Relaxed structures: Ni3Al4 with Pd on 7 of 24 Ni sites

The cell and atoms relaxed within their starting symmetry. The learned potential PET-MAD chose the sites of any additives.

The crystal (Al32Ni17Pd7), relaxed in r2SCAN:
56
Lattice="9.9811 -0.0105 -0.009 -3.3369 9.4142 0.0095 -3.3294 -4.6962 8.1498" pbc="T T T"
Al 0.005 0.029 0.028
Ni 4.082 2.316 0.027
Al 1.592 2.366 0.022
Al 8.284 4.664 0.045
Ni 7.506 0.02 0.086
Ni -2.446 7.092 0.072
Al -0.012 7.059 0.159
Al 3.305 1.033 1.949
Al 1.67 -1.126 2.006
Ni 5.85 1.246 1.958
Ni -2.409 3.468 2.026
Al 0 3.504 1.966
Al 5.128 3.58 1.956
Al 6.646 5.821 2.049
Al 1.529 5.98 2.046
Ni 5.821 8.167 1.99
Al 6.658 -1.063 2.139
Al -1.58 1.159 2.076
Pd 2.539 3.552 2.056
Ni -0.927 5.863 2.102
Pd 4.114 5.939 2.052
Ni 0.819 -2.271 4.025
Al 5.074 -0.119 3.971
Al -0.118 0.031 4.002
Pd 4.161 2.286 4.028
Al 6.71 2.315 3.982
Ni 0.807 4.71 3.987
Al -1.654 -2.312 4.119
Pd 2.476 -0.024 4.148
Ni -0.837 2.441 4.115
Al 1.581 2.374 4.11
Al -1.724 4.765 4.096
Al -0.024 6.989 4.135
Al 3.325 4.711 4.225
Ni 2.476 6.983 4.157
Al -3.321 5.891 6.038
Al -3.273 -1.156 6.142
Ni -0.748 -1.233 6.096
Ni 4.236 -1.181 6.079
Al -1.683 1.035 6.053
Ni 0.746 1.151 6.054
Pd 5.745 1.188 6.126
Pd -2.512 3.483 6.138
Al 0.111 3.638 6.078
Al 4.846 3.614 6.111
Al 1.606 5.827 6.136
Ni -2.51 -3.437 6.172
Al 1.704 -1.275 6.199
Al 3.21 1.15 6.284
Al 1.761 2.401 8.044
Al 1.683 -4.621 8.142
Ni 5.739 -2.384 8.1
Al 3.294 -2.323 8.071
Al 0.044 -0.036 8.064
Pd -0.777 2.39 8.116
Ni -4.181 4.728 8.054
